Relaxed crystal structures

ZnC2S2O6F6 (R-3), relaxed in r2SCAN+rVV10:
{"group": "R-3", "cell": {"a": 4.868, "c": 30.664}, "sites": [["Zn", "3a", 0, 0, 0], ["C", "6c", 0, 0, 0.2212], ["S", "6c", 0, 0, 0.2814], ["O", "18f", 0.0311, 0.39, 0.3738], ["F", "18f", 0.0212, 0.2675, 0.2068]]}

SrZn2O3 (Cmc21), relaxed in r2SCAN+rVV10:
{"group": "Cmc2_1", "cell": {"a": 10.467, "b": 5.988, "c": 5.364}, "sites": [["Sr", "4a", 0, 0.2986, 0], ["Zn", "8b", 0.1753, 0.8286, 0.0146], ["O", "8b", 0.1979, 0.8722, 0.3744], ["O", "4a", 0, 0.2925, 0.4731]]}

Sr2Zn3(PO4)2(TeO3)2 (P21/c), relaxed in r2SCAN+rVV10:
{"group": "P2_1/c", "cell": {"a": 5.224, "b": 7.748, "c": 15.223, "beta": 91.02}, "sites": [["Sr", "4e", 0.499, 0.046, 0.7993], ["Zn", "2a", 0, 0, 0], ["Zn", "4e", 0.0129, 0.1157, 0.3839], ["P", "4e", 0.0478, 0.2413, 0.1937], ["Te", "4e", 0.4926, 0.2278, 0.5108], ["O", "4e", 0.1116, 0.1097, 0.1219], ["O", "4e", 0.1626, 0.0811, 0.6696], ["O", "4e", 0.2052, 0.1861, 0.2775], ["O", "4e", 0.238, 0.7469, 0.2881], ["O", "4e", 0.2452, 0.7326, 0.5712], ["O", "4e", 0.2931, 0.0459, 0.4606], ["O", "4e", 0.2942, 0.1046, 0.9468]]}

Sr2HgZn2(PO4)2(TeO3)2 (P21/c), relaxed in r2SCAN+rVV10:
{"group": "P2_1/c", "cell": {"a": 5.21, "b": 7.983, "c": 15.85, "beta": 89.83}, "sites": [["Sr", "4e", 0.4966, 0.0566, 0.7949], ["Hg", "2a", 0, 0, 0], ["Zn", "4e", 0.0152, 0.0914, 0.3813], ["P", "4e", 0.0531, 0.23, 0.1997], ["Te", "4e", 0.5013, 0.2175, 0.5036], ["O", "4e", 0.1448, 0.0991, 0.1359], ["O", "4e", 0.1575, 0.0951, 0.674], ["O", "4e", 0.1984, 0.1874, 0.2836], ["O", "4e", 0.2378, 0.7303, 0.2886], ["O", "4e", 0.263, 0.7647, 0.5852], ["O", "4e", 0.2812, 0.0431, 0.4645], ["O", "4e", 0.3112, 0.1142, 0.943]]}

Ba3Zn3(TeO6)(PO4)2 (P321), relaxed in r2SCAN+rVV10:
{"group": "P321", "cell": {"a": 8.423, "c": 5.291}, "sites": [["Ba", "3e", 0.4415, 0, 0], ["Zn", "3f", 0.7674, 0, 0.5], ["P", "2d", "1/3", "2/3", 0.5356], ["Te", "1a", 0, 0, 0], ["O", "2d", "1/3", "2/3", 0.2467], ["O", "6g", 0.0984, 0.218, 0.2064], ["O", "6g", 0.189, 0.71, 0.6461]]}
